Relaxed structures from a DFT study of the 90° Shockley partial in BN (F-43m)

They can include metastable forms and reference structures, such as a clean host or a free molecule. Learned potentials proposed many of the starting structures, and made any amorphous part.

A clean dipole's atoms and cell (144 B and 144 N atoms), relaxed in r2SCAN:
288
Lattice="12.4965 -12.5674 0.0345 14.1253 12.5674 0.0469 0 0 5.1053" pbc="T T T"
N 10.015 -8.639 0.031
B 11.491 -8.107 0.037
N 6.99 -6.556 0.022
N 11.469 -6.527 0.042
B 8.477 -6.009 0.028
B 12.955 -6.011 0.048
N 8.478 -4.392 0.028
B 9.993 -3.885 0.047
B 7.8 4.512 0.039
N 7.804 6.03 0.038
B 9.274 6.539 0.043
N 9.271 8.06 0.041
N 13.654 8.094 0.05
B 10.719 8.6 0.041
B 15.111 8.617 0.05
B 12.103 10.7 0.041
N 15.902 -6.542 0.051
B 17.368 -6.02 0.058
N 17.38 -4.484 0.063
N 12.972 -4.439 0.055
B 18.853 -3.982 0.07
B 14.472 -3.931 0.059
N 18.882 -2.463 0.072
N 14.54 -2.365 0.065
N 23.187 -2.43 0.07
N 10.039 -2.289 0.059
B 20.334 -1.956 0.07
B 16.057 -1.854 0.064
B 11.613 -1.807 0.053
N 20.361 -0.468 0.07
N 16.196 -0.292 0.071
N 11.808 -0.228 0.06
B 22.958 0.193 0.092
B 13.391 0.29 0.067
N 13.53 1.846 0.065
N 22.733 1.789 0.081
N 9.211 1.961 0.086
B 24.206 2.345 0.08
B 10.661 2.43 0.076
B 15.058 2.355 0.064
N 15.117 3.919 0.061
N 10.718 3.968 0.057
B 16.625 4.423 0.061
B 21.123 4.396 0.069
B 12.19 4.474 0.058
N 12.204 6.019 0.052
N 16.634 5.999 0.059
B 13.674 6.537 0.053
B 18.123 6.517 0.06
B 8.908 0.459 0.322
B 7.305 0.468 1.052
N 10.866 -10.732 1.306
B 12.316 -10.199 1.308
N 12.252 -8.625 1.312
N 16.66 -8.613 1.318
B 9.245 -8.137 1.305
B 13.715 -8.102 1.316
N 9.227 -6.532 1.307
N 13.695 -6.534 1.323
N 18.099 -6.539 1.335
B 6.242 -6.033 1.295
B 10.72 -6.005 1.317
B 15.17 -6.017 1.328
B 19.568 -6.026 1.346
N 15.187 -4.458 1.334
N 19.573 -4.508 1.346
N 6.229 -4.421 1.291
N 10.731 -4.413 1.326
B 7.728 -3.863 1.294
B 12.244 -3.912 1.331
B 16.674 -3.947 1.338
N 21.037 -2.487 1.35
N 3.144 -2.374 1.276
N 16.732 -2.393 1.341
N 12.307 -2.331 1.34
N 7.716 -2.213 1.285
B 18.226 -1.895 1.344
B 4.599 -1.836 1.273
B 13.855 -1.83 1.34
N 14.012 -0.261 1.343
N 18.362 -0.338 1.344
N 4.434 -0.245 1.256
B 19.959 0.158 1.347
B 2.912 0.273 1.266
B 15.562 0.251 1.342
N 20.296 1.725 1.346
N 15.745 1.817 1.341
N 2.779 1.854 1.272
N 11.351 1.878 1.345
N 7.075 1.985 1.263
B 21.926 2.243 1.348
B 17.312 2.308 1.341
B 4.203 2.4 1.269
B 12.844 2.385 1.34
B 8.503 2.504 1.318
N 12.905 3.938 1.335
N 17.356 3.89 1.339
N 21.873 3.869 1.348
N 8.534 4.011 1.331
B 14.397 4.449 1.335
B 18.873 4.39 1.341
B 5.608 4.498 1.292
B 9.998 4.502 1.327
N 10.008 6.026 1.324
N 14.41 6.01 1.331
N 18.876 5.994 1.338
B 11.471 6.544 1.326
B 15.89 6.525 1.332
N 11.458 8.085 1.323
N 15.866 8.095 1.328
B 12.906 8.617 1.324
B 17.335 8.618 1.329
N 12.857 10.176 1.321
B 14.286 10.712 1.32
N 14.175 12.296 1.316
B 21.037 -3.995 1.351
B 22.457 -1.903 1.352
B 9.373 -1.749 1.352
N 22.435 -0.407 1.352
N 9.72 -0.183 1.438
B 25.16 0.244 1.352
B 11.2 0.319 1.355
B 2.365 -1.852 2.548
B 6.9 -1.763 2.539
N 2.233 -0.265 2.539
N 6.737 -0.177 2.463
B 0.727 0.261 2.545
B 5.081 0.322 2.51
N 4.951 1.881 2.542
B 6.358 2.461 2.533
N 13.081 -10.72 2.583
B 14.52 -10.189 2.584
N 10.015 -8.639 2.582
N 14.464 -8.623 2.591
B 11.491 -8.107 2.588
B 15.916 -8.094 2.596
N 6.99 -6.556 2.573
N 11.469 -6.526 2.593
N 15.902 -6.541 2.603
B 8.477 -6.008 2.579
B 12.955 -6.011 2.599
B 17.368 -6.02 2.61
N 17.379 -4.483 2.614
N 8.477 -4.391 2.58
N 12.972 -4.439 2.605
B 18.853 -3.982 2.619
B 5.458 -3.919 2.562
B 9.993 -3.887 2.607
B 14.472 -3.931 2.61
N 18.882 -2.463 2.618
N 14.539 -2.365 2.614
N 23.187 -2.43 2.637
N 5.402 -2.33 2.551
N 10.039 -2.297 2.633
B 20.334 -1.956 2.627
B 16.057 -1.854 2.618
B 11.621 -1.809 2.633
N 20.361 -0.467 2.625
N 16.195 -0.292 2.614
N 24.504 -0.289 2.635
N 11.835 -0.224 2.644
B 17.77 0.191 2.641
B 22.959 0.193 2.61
B 13.392 0.289 2.624
N 13.531 1.847 2.618
N 18.007 1.771 2.632
N 22.734 1.789 2.618
N 9.209 1.934 2.63
B 19.613 2.248 2.63
B 24.207 2.345 2.625
B 10.683 2.443 2.608
B 15.058 2.356 2.616
N 15.117 3.92 2.613
N 19.615 3.861 2.625
N 6.345 3.988 2.571
N 10.717 3.967 2.608
B 16.626 4.423 2.613
B 21.123 4.396 2.622
B 7.801 4.512 2.594
B 12.193 4.475 2.608
N 7.804 6.031 2.594
N 12.204 6.018 2.604
N 16.635 6 2.61
B 9.274 6.539 2.598
B 13.674 6.537 2.605
B 18.125 6.518 2.612
N 9.271 8.06 2.596
N 13.654 8.094 2.602
N 18.102 8.105 2.607
B 10.719 8.6 2.6
B 15.11 8.616 2.602
N 15.051 10.184 2.598
B 12.103 10.7 2.598
B 9.28 0.457 2.712
B 6.238 -6.036 3.847
N 6.222 -4.432 3.844
N 3.144 -2.374 3.826
N 7.684 -2.266 3.846
B 4.596 -1.834 3.817
N 4.419 -0.242 3.789
B 2.911 0.273 3.808
B 7.003 0.451 3.753
N 2.779 1.854 3.822
N 7.08 1.931 3.827
B 4.204 2.401 3.826
B 5.608 4.5 3.843
N 10.861 -10.731 3.858
B 12.314 -10.198 3.86
N 12.25 -8.625 3.865
N 16.66 -8.613 3.87
B 9.252 -8.125 3.858
B 13.714 -8.102 3.869
N 9.232 -6.526 3.86
N 13.693 -6.535 3.875
N 18.099 -6.536 3.886
B 10.722 -6.004 3.87
B 15.168 -6.019 3.88
B 19.567 -6.022 3.898
N 15.183 -4.463 3.886
N 19.573 -4.503 3.899
N 10.735 -4.416 3.879
B 16.666 -3.953 3.891
B 21.038 -3.995 3.903
B 7.712 -3.877 3.851
B 12.248 -3.916 3.884
N 21.036 -2.481 3.902
N 16.716 -2.414 3.894
N 12.32 -2.341 3.894
B 18.207 -1.901 3.896
B 22.441 -1.902 3.904
B 9.248 -1.766 3.901
B 13.864 -1.832 3.894
N 18.278 -0.418 3.896
N 14.027 -0.26 3.898
N 22.348 -0.331 3.903
B 15.565 0.249 3.896
B 20.772 0.168 3.9
B 25.164 0.248 3.905
B 11.36 0.402 3.908
N 20.448 1.746 3.899
N 15.741 1.818 3.894
N 11.357 1.892 3.897
B 17.303 2.314 3.894
B 21.95 2.3 3.901
B 12.865 2.402 3.894
B 8.521 2.466 3.899
N 12.909 3.943 3.888
N 17.352 3.895 3.892
N 21.894 3.894 3.901
N 8.528 3.988 3.877
B 18.87 4.395 3.893
B 9.996 4.493 3.883
B 14.4 4.452 3.888
N 10.006 6.02 3.876
N 14.411 6.011 3.884
N 18.873 5.994 3.891
B 11.471 6.54 3.879
B 15.891 6.525 3.885
N 11.46 8.079 3.875
N 15.867 8.095 3.881
B 12.907 8.615 3.877
B 17.335 8.618 3.881
N 12.86 10.174 3.874
B 14.288 10.712 3.873
N 14.179 12.296 3.87
N 9.235 -0.212 3.971
N 6.542 -0.185 5.001
N 13.082 -10.721 5.135
B 14.521 -10.19 5.136
N 14.465 -8.624 5.144
B 15.917 -8.095 5.148
B 5.452 -3.924 5.115
N 5.388 -2.345 5.106
B 2.368 -1.851 5.102
B 6.859 -1.771 5.09
N 2.243 -0.265 5.094
B 0.73 0.261 5.098
B 5.06 0.303 5.072
N 4.944 1.882 5.096
B 6.351 2.469 5.114
N 6.342 3.993 5.116
N 24.503 -0.289 5.175
B 17.771 0.191 5.151
N 18.008 1.771 5.158
B 19.614 2.248 5.164
N 19.615 3.862 5.166
N 18.099 8.101 5.161
N 15.052 10.185 5.151

A clean dipole's atoms and cell (144 B and 144 N atoms), relaxed in r2SCAN:
288
Lattice="12.5668 -12.566 -0.0359 14.0555 12.566 -0.0468 0 0 5.1053" pbc="T T T"
N 25.396 -0.273 -0.068
B 23.873 0.234 -0.069
N 23.662 1.822 -0.069
B 20.571 2.219 -0.065
N 20.535 3.86 -0.064
B 22.031 4.415 -0.069
N 17.54 6.014 -0.055
B 19.035 6.539 -0.058
N 14.031 -10.701 -0.022
B 11.059 -10.2 -0.025
N 10.991 -8.627 -0.029
N 15.407 -8.597 -0.033
B 12.456 -8.096 -0.032
B 16.852 -8.051 -0.04
N 7.964 -6.538 -0.023
N 16.845 -6.52 -0.05
N 4.969 -4.411 -0.007
B 6.468 -3.861 -0.009
N 6.457 -2.209 0.003
B 3.335 -1.825 0.008
N 3.153 -0.23 0.023
B 1.612 0.287 0.018
N 5.762 1.99 0.032
B 2.883 2.419 0.02
N 14.538 8.103 -0.045
B 16.003 8.629 -0.045
N 11.536 10.162 -0.037
N 15.936 10.205 -0.039
B 12.953 10.709 -0.036
B 6.025 0.476 0.261
B 7.637 0.469 0.982
N 13.211 -8.614 1.245
B 10.226 -8.115 1.248
B 14.662 -8.079 1.241
N 10.207 -6.532 1.242
N 14.647 -6.526 1.233
N 19.045 -6.527 1.212
B 11.696 -6.009 1.236
B 16.115 -6 1.227
N 16.129 -4.459 1.222
N 20.516 -4.511 1.207
N 11.715 -4.437 1.228
B 17.605 -3.954 1.216
B 21.97 -3.987 1.204
B 8.735 -3.889 1.235
B 13.217 -3.92 1.225
N 21.948 -2.467 1.206
N 13.285 -2.354 1.219
N 17.641 -2.424 1.215
N 8.784 -2.295 1.221
B 19.117 -1.923 1.212
B 23.347 -1.884 1.205
B 10.355 -1.808 1.223
B 14.8 -1.834 1.218
N 19.159 -0.436 1.214
N 14.927 -0.27 1.216
N 23.243 -0.31 1.207
N 10.529 -0.234 1.213
B 16.462 0.236 1.216
B 21.637 0.16 1.208
B 12.079 0.284 1.215
B 26.059 0.264 1.208
N 21.377 1.749 1.21
N 12.208 1.844 1.219
N 16.654 1.808 1.217
N 7.898 1.973 1.203
B 18.236 2.29 1.216
B 22.867 2.321 1.207
B 9.347 2.431 1.213
B 13.722 2.362 1.22
N 13.785 3.926 1.223
N 18.266 3.888 1.217
N 9.397 3.967 1.228
B 15.287 4.441 1.223
B 19.783 4.388 1.214
B 6.478 4.522 1.248
B 10.867 4.469 1.227
N 10.882 6.01 1.232
N 15.301 6.013 1.226
N 19.783 6.013 1.215
B 7.951 6.539 1.242
B 12.348 6.534 1.231
B 16.79 6.533 1.225
N 12.33 8.089 1.235
N 16.768 8.115 1.229
B 13.782 8.62 1.234
N 13.721 10.187 1.238
B 15.156 10.722 1.241
N 11.835 -10.717 1.253
B 13.271 -10.179 1.252
N 8.746 -8.656 1.253
B 7.215 -6.015 1.256
N 7.219 -4.391 1.256
B 4.191 -3.913 1.274
N 4.124 -2.332 1.284
B 5.596 -1.759 1.304
N 0.96 -0.256 1.295
B 3.763 0.32 1.314
N 3.629 1.898 1.294
B 5.033 2.486 1.279
N 5.019 4.007 1.276
N 5.244 -0.173 1.398
N 8.132 -0.189 2.417
N 14.031 -10.7 2.532
B 11.059 -10.2 2.528
N 10.991 -8.627 2.524
N 15.407 -8.597 2.52
B 12.456 -8.096 2.52
B 16.852 -8.051 2.513
N 7.964 -6.538 2.53
N 12.437 -6.529 2.514
N 16.844 -6.519 2.504
B 9.459 -6.012 2.519
B 13.914 -6.004 2.509
B 18.313 -6.007 2.492
N 18.319 -4.486 2.49
N 4.965 -4.417 2.546
N 9.475 -4.421 2.51
N 13.933 -4.444 2.502
B 19.789 -3.988 2.486
B 6.46 -3.869 2.538
B 10.989 -3.915 2.504
B 15.42 -3.926 2.498
N 19.795 -2.482 2.487
N 15.479 -2.371 2.495
N 11.059 -2.342 2.494
N 6.44 -2.238 2.543
B 16.977 -1.863 2.492
B 21.222 -1.936 2.484
B 8.031 -1.759 2.488
B 12.598 -1.824 2.494
N 21.204 -0.445 2.484
N 12.742 -0.256 2.489
N 17.093 -0.307 2.492
N 25.397 -0.273 2.483
B 18.713 0.166 2.49
B 23.873 0.234 2.483
B 14.266 0.265 2.492
B 9.94 0.351 2.469
N 18.955 1.75 2.491
N 14.414 1.831 2.495
N 23.662 1.823 2.483
N 10.028 1.878 2.492
B 20.571 2.219 2.488
B 15.955 2.341 2.495
B 11.529 2.386 2.495
B 7.203 2.472 2.496
N 11.581 3.935 2.502
N 16.013 3.916 2.497
N 20.535 3.86 2.488
N 7.204 3.993 2.516
B 17.53 4.418 2.496
B 22.031 4.415 2.484
B 8.675 4.493 2.508
B 13.067 4.453 2.501
N 8.682 6.017 2.514
N 13.083 6.012 2.505
N 17.539 6.013 2.498
B 10.15 6.53 2.511
B 14.559 6.534 2.505
B 19.033 6.538 2.495
N 10.14 8.062 2.514
N 14.538 8.102 2.509
B 11.582 8.606 2.513
B 16.003 8.628 2.509
N 11.536 10.162 2.516
N 15.935 10.204 2.517
B 12.953 10.709 2.516
B 3.329 -1.823 2.573
N 3.131 -0.225 2.6
B 1.611 0.286 2.58
N 5.754 1.947 2.569
B 2.884 2.419 2.562
B 5.66 0.478 2.651
N 10.547 -0.231 3.741
B 7.986 0.464 3.697
N 11.835 -10.717 3.805
B 13.271 -10.178 3.804
N 8.746 -8.656 3.806
N 13.21 -8.614 3.798
B 10.226 -8.115 3.8
B 14.662 -8.079 3.794
N 10.207 -6.532 3.795
N 14.647 -6.526 3.786
N 19.045 -6.526 3.762
B 7.214 -6.014 3.809
B 11.695 -6.009 3.79
B 16.115 -6 3.78
N 16.129 -4.459 3.775
N 20.516 -4.511 3.76
N 7.218 -4.388 3.809
N 11.715 -4.437 3.782
B 17.605 -3.954 3.769
B 21.97 -3.987 3.757
B 4.2 -3.905 3.827
B 8.735 -3.891 3.784
B 13.217 -3.919 3.778
N 21.949 -2.467 3.759
N 13.284 -2.354 3.773
N 17.641 -2.424 3.768
N 4.144 -2.309 3.838
N 8.784 -2.302 3.761
B 19.117 -1.923 3.765
B 23.347 -1.884 3.758
B 10.361 -1.808 3.76
B 14.799 -1.834 3.771
N 19.159 -0.436 3.766
N 0.948 -0.255 3.85
N 14.926 -0.27 3.77
N 23.244 -0.31 3.759
B 16.462 0.236 3.769
B 21.637 0.16 3.761
B 12.08 0.283 3.759
B 26.057 0.264 3.762
N 21.377 1.749 3.763
N 12.209 1.844 3.769
N 16.654 1.808 3.77
N 7.883 1.934 3.768
B 18.236 2.29 3.769
B 22.867 2.321 3.76
B 9.368 2.438 3.778
B 13.722 2.362 3.772
N 13.785 3.926 3.776
N 18.266 3.888 3.77
N 5.022 4 3.824
N 9.393 3.963 3.782
B 15.288 4.441 3.775
B 19.783 4.388 3.767
B 6.478 4.522 3.799
B 10.869 4.468 3.781
N 10.881 6.008 3.785
N 15.303 6.015 3.779
N 19.783 6.012 3.768
B 7.951 6.539 3.794
B 12.347 6.534 3.784
B 16.792 6.535 3.777
N 12.329 8.089 3.787
N 16.772 8.121 3.782
B 13.781 8.619 3.787
N 13.719 10.186 3.791
B 15.152 10.722 3.794
B 5.657 -1.75 3.85
N 5.534 -0.171 3.932
B 3.741 0.36 3.874
N 3.632 1.899 3.85
B 5.044 2.475 3.866
B 18.314 -6.009 5.044
N 18.319 -4.487 5.043
B 19.789 -3.988 5.039
N 19.795 -2.482 5.04
N 15.48 -2.371 5.047
N 11.052 -2.335 5.047
B 16.977 -1.863 5.045
B 21.222 -1.936 5.037
B 8.103 -1.752 5.039
B 12.594 -1.822 5.047
N 21.204 -0.445 5.037
N 12.732 -0.256 5.043
N 17.093 -0.307 5.045
N 8.421 -0.179 4.955
B 18.713 0.166 5.043
B 9.914 0.312 5.028
B 14.264 0.265 5.046
N 18.955 1.75 5.044
N 14.413 1.831 5.048
N 10.036 1.874 5.044
B 15.955 2.341 5.047
B 11.523 2.381 5.048
N 16.013 3.916 5.05
B 17.53 4.419 5.048
N 12.437 -6.529 5.066
B 9.458 -6.011 5.072
B 13.914 -6.004 5.061
N 9.473 -4.418 5.063
N 13.933 -4.445 5.055
B 10.987 -3.912 5.057
B 15.421 -3.926 5.051
B 7.187 2.512 5.079
N 11.581 3.935 5.054
N 7.211 4.018 5.062
B 8.677 4.501 5.064
B 13.067 4.452 5.054
N 8.685 6.022 5.066
N 13.083 6.012 5.058
B 10.151 6.533 5.064
B 14.559 6.534 5.057
N 10.141 8.064 5.067
B 11.582 8.607 5.066

The stacking fault alone (6 B and 6 N atoms), relaxed in r2SCAN:
12
Lattice="2.2107 0 1.2763 1.4738 12.5432 0 0 0 2.5527" pbc="T T T"
B 1.474 4.447 1.276
N 1.474 6.011 1.276
B 2.947 6.532 1.276
N 2.947 8.096 1.276
B 1.474 10.704 1.276
N 1.474 12.28 1.276
B 0.737 0.265 2.553
N 0.737 1.84 2.553
B 2.21 2.364 2.553
N 2.21 3.926 2.553
B 2.211 8.616 2.553
N 2.211 10.179 2.553

A clean dipole's atoms and cell (144 B and 144 N atoms), relaxed in r2SCAN:
288
Lattice="12.5656 -12.566 0.0359 14.0575 12.566 0.0471 0 0 5.1053" pbc="T T T"
N 12.801 -6.535 0.038
B 9.822 -6.017 0.032
B 14.278 -6.01 0.043
N 14.297 -4.451 0.049
N 9.837 -4.424 0.041
B 11.351 -3.918 0.047
B 7.552 2.507 0.026
N 7.575 4.012 0.042
B 9.042 4.496 0.041
N 9.05 6.016 0.038
N 13.448 6.006 0.046
B 10.516 6.527 0.04
N 10.506 8.058 0.037
B 18.678 -6.015 0.06
N 18.683 -4.493 0.061
B 20.153 -3.994 0.066
B 15.785 -3.932 0.053
N 20.16 -2.488 0.065
N 15.844 -2.377 0.057
N 11.416 -2.34 0.057
B 17.342 -1.869 0.059
B 21.586 -1.942 0.068
B 8.467 -1.758 0.065
B 12.958 -1.828 0.057
N 21.569 -0.451 0.068
N 13.096 -0.262 0.061
N 17.458 -0.313 0.059
N 8.786 -0.185 0.149
B 19.078 0.16 0.061
B 10.278 0.306 0.076
B 14.629 0.26 0.058
N 19.32 1.744 0.061
N 14.778 1.825 0.056
N 10.401 1.869 0.061
B 16.32 2.335 0.057
B 11.888 2.376 0.056
N 11.946 3.929 0.05
N 16.379 3.91 0.054
B 13.432 4.447 0.05
N 5.896 -0.177 1.172
B 4.107 0.353 1.23
B 5.409 2.47 1.238
B 12.365 -12.308 1.295
N 12.198 -10.723 1.299
B 13.634 -10.184 1.3
N 9.109 -8.662 1.298
N 13.574 -8.62 1.306
B 10.59 -8.12 1.304
B 15.025 -8.085 1.31
N 10.571 -6.538 1.309
N 15.011 -6.532 1.318
B 7.578 -6.02 1.295
B 12.059 -6.015 1.314
B 16.479 -6.005 1.324
N 16.493 -4.464 1.33
N 20.88 -4.516 1.345
N 7.581 -4.394 1.295
N 12.079 -4.442 1.322
B 17.97 -3.96 1.335
B 4.564 -3.911 1.277
B 9.099 -3.897 1.32
B 13.581 -3.925 1.326
N 22.313 -2.473 1.345
N 13.649 -2.36 1.331
N 18.005 -2.43 1.336
N 4.508 -2.315 1.266
N 9.147 -2.308 1.343
B 19.482 -1.929 1.339
B 23.711 -1.89 1.347
B 6.02 -1.756 1.254
B 10.725 -1.814 1.344
B 15.164 -1.839 1.333
N 19.524 -0.442 1.338
N 1.312 -0.261 1.254
N 15.29 -0.276 1.334
N 23.609 -0.316 1.345
B 16.827 0.231 1.335
B 22.002 0.154 1.344
B 12.445 0.277 1.345
N 21.742 1.743 1.342
N 12.574 1.838 1.335
N 17.019 1.802 1.334
N 3.997 1.893 1.254
N 8.248 1.928 1.336
B 18.602 2.285 1.336
B 23.232 2.315 1.344
B 9.732 2.432 1.326
B 14.087 2.357 1.332
N 14.15 3.92 1.328
N 18.632 3.882 1.334
N 5.387 3.994 1.28
N 9.758 3.957 1.322
B 15.653 4.435 1.329
B 20.148 4.382 1.337
B 6.843 4.516 1.305
B 11.235 4.463 1.323
N 6.843 6.035 1.306
N 11.246 6.003 1.319
N 15.668 6.009 1.326
N 20.148 6.007 1.336
B 8.316 6.534 1.311
B 12.713 6.528 1.32
B 17.158 6.529 1.327
N 12.695 8.083 1.317
N 17.137 8.115 1.323
B 9.768 8.574 1.311
B 14.146 8.613 1.317
N 14.085 10.18 1.313
B 15.517 10.716 1.31
N 10.912 -0.237 1.363
B 8.351 0.459 1.408
B 3.693 -1.829 2.531
N 3.495 -0.231 2.504
B 1.976 0.28 2.524
B 6.025 0.472 2.454
N 6.119 1.941 2.535
B 3.249 2.413 2.542
N 14.395 -10.706 2.572
B 11.423 -10.206 2.576
N 11.355 -8.633 2.58
N 15.771 -8.603 2.584
B 8.339 -8.157 2.573
B 12.819 -8.102 2.584
B 17.216 -8.057 2.591
N 8.328 -6.544 2.574
N 12.801 -6.534 2.59
N 17.208 -6.525 2.6
B 9.822 -6.018 2.585
B 14.278 -6.01 2.595
B 18.677 -6.013 2.612
N 14.297 -4.45 2.602
N 18.683 -4.492 2.614
N 5.329 -4.423 2.558
N 9.839 -4.427 2.594
B 20.153 -3.994 2.618
B 6.824 -3.875 2.566
B 11.353 -3.921 2.6
B 15.785 -3.932 2.606
N 20.16 -2.487 2.617
N 15.843 -2.377 2.609
N 11.423 -2.347 2.61
N 6.803 -2.245 2.561
B 17.341 -1.869 2.612
B 21.586 -1.942 2.62
B 8.394 -1.765 2.616
B 12.963 -1.83 2.61
N 21.569 -0.451 2.62
N 13.107 -0.262 2.615
N 17.457 -0.313 2.612
N 25.762 -0.279 2.621
B 19.078 0.16 2.614
B 24.238 0.228 2.621
B 10.306 0.346 2.635
B 14.631 0.259 2.612
N 19.32 1.744 2.613
N 14.779 1.825 2.609
N 24.027 1.817 2.621
N 10.393 1.872 2.613
B 20.937 2.214 2.616
B 16.32 2.335 2.609
B 11.894 2.38 2.609
B 7.568 2.466 2.608
N 11.946 3.93 2.603
N 16.379 3.91 2.607
N 20.901 3.854 2.616
N 7.569 3.987 2.588
B 13.433 4.447 2.603
B 17.895 4.412 2.609
B 9.04 4.487 2.597
N 9.047 6.011 2.59
N 13.448 6.006 2.599
N 17.905 6.007 2.606
B 10.515 6.524 2.593
B 14.925 6.528 2.6
B 19.399 6.532 2.609
N 10.505 8.056 2.59
N 14.903 8.096 2.596
B 11.948 8.601 2.591
B 16.369 8.623 2.596
N 11.901 10.156 2.588
N 16.3 10.198 2.588
B 13.319 10.703 2.588
N 8.494 -0.195 2.687
N 5.609 -0.178 3.706
B 12.367 -12.308 3.849
B 7.578 -6.021 3.848
N 7.583 -4.397 3.848
B 4.555 -3.919 3.83
N 4.488 -2.338 3.82
B 5.96 -1.765 3.8
N 1.324 -0.262 3.809
B 4.128 0.314 3.79
N 3.993 1.892 3.81
B 5.398 2.48 3.825
N 5.384 4.001 3.829
N 12.198 -10.723 3.851
B 13.634 -10.185 3.852
N 9.109 -8.662 3.851
N 13.574 -8.62 3.859
B 10.59 -8.12 3.856
B 15.025 -8.084 3.863
N 10.571 -6.538 3.862
N 15.011 -6.532 3.871
B 12.059 -6.015 3.868
B 16.479 -6.006 3.877
N 16.493 -4.465 3.882
N 20.88 -4.516 3.897
N 12.079 -4.443 3.876
B 17.97 -3.96 3.888
B 9.099 -3.895 3.869
B 13.581 -3.925 3.879
N 22.313 -2.473 3.898
N 13.649 -2.36 3.885
N 18.005 -2.43 3.889
N 9.148 -2.301 3.883
B 19.482 -1.929 3.892
B 23.711 -1.89 3.899
B 10.72 -1.814 3.881
B 15.164 -1.839 3.886
N 19.524 -0.442 3.89
N 15.291 -0.276 3.888
N 23.608 -0.316 3.898
N 10.893 -0.24 3.891
B 16.827 0.231 3.888
B 22.002 0.154 3.896
B 12.444 0.278 3.889
N 21.742 1.743 3.894
N 12.573 1.838 3.885
N 17.019 1.802 3.887
N 8.263 1.967 3.902
B 18.602 2.285 3.888
B 23.232 2.315 3.897
B 9.712 2.425 3.891
B 14.087 2.356 3.885
N 14.15 3.92 3.881
N 18.632 3.882 3.887
N 9.762 3.961 3.876
B 15.652 4.435 3.882
B 20.148 4.382 3.89
B 6.843 4.516 3.856
B 11.232 4.463 3.877
N 6.844 6.034 3.856
N 11.247 6.004 3.872
N 15.667 6.007 3.878
N 20.149 6.007 3.889
B 8.316 6.534 3.863
B 12.713 6.529 3.873
B 17.155 6.527 3.88
N 12.696 8.084 3.869
N 17.133 8.109 3.876
B 9.768 8.573 3.864
B 14.147 8.614 3.87
N 14.087 10.181 3.866
B 15.522 10.716 3.864
B 8.001 0.463 4.122
B 6.389 0.47 4.844
N 14.394 -10.707 5.126
B 11.423 -10.206 5.129
N 11.355 -8.633 5.132
N 15.771 -8.603 5.137
B 8.339 -8.157 5.126
B 12.819 -8.102 5.136
B 17.216 -8.057 5.144
N 8.328 -6.544 5.127
N 5.332 -4.417 5.111
B 6.832 -3.867 5.113
N 6.82 -2.214 5.101
B 3.699 -1.831 5.096
N 3.517 -0.236 5.081
B 1.977 0.281 5.086
N 6.127 1.985 5.072
B 3.248 2.413 5.084
N 14.903 8.097 5.149
B 11.948 8.601 5.144
B 16.369 8.623 5.149
N 11.901 10.156 5.141
N 16.302 10.199 5.144
B 13.318 10.703 5.14
N 17.208 -6.526 5.154
N 25.761 -0.279 5.172
B 24.238 0.228 5.173
N 24.027 1.817 5.174
B 20.937 2.214 5.169
N 20.901 3.854 5.169
B 17.896 4.413 5.161
N 17.906 6.008 5.159
B 14.925 6.528 5.152
B 19.401 6.533 5.162
